Relaxed point defects in TaPd3Pt4 (I4/mmm)

Each is one defect in a periodic cell, named by the atoms that it adds and removes. Nearby atoms may have rearranged, and its site needn't be the most stable one. Unless it was free, the lattice is the bulk crystal's, which may come from another functional.

One interstitial He atom (HePd6Pt8Ta2), relaxed in r2SCAN with the lattice free:
17
Lattice="3.9941 3.9941 0 3.9965 -3.9965 0 -9.9912 9.9912 -7.9616" pbc="T T T"
Pt -6.02 7.89 -6.274
Pt -4.022 5.892 -6.14
Pt -2.025 7.889 -6.126
Pt -4.023 9.887 -6.084
Pd 0.085 3.888 -4.113
Pd -0.138 7.894 -4.113
He -2.024 3.894 -4.04
Pd 1.976 5.779 -3.968
Pd -2.03 6.002 -3.968
Pt 3.97 1.894 -1.997
Pt 1.971 3.893 -1.955
Pt -0.026 1.895 -1.941
Pt 1.972 -0.103 -1.806
Ta 3.986 -0.087 -0.06
Pd 5.914 1.84 -0.06
Pd 2.025 1.948 -0.06
Ta 3.953 3.876 -0.06
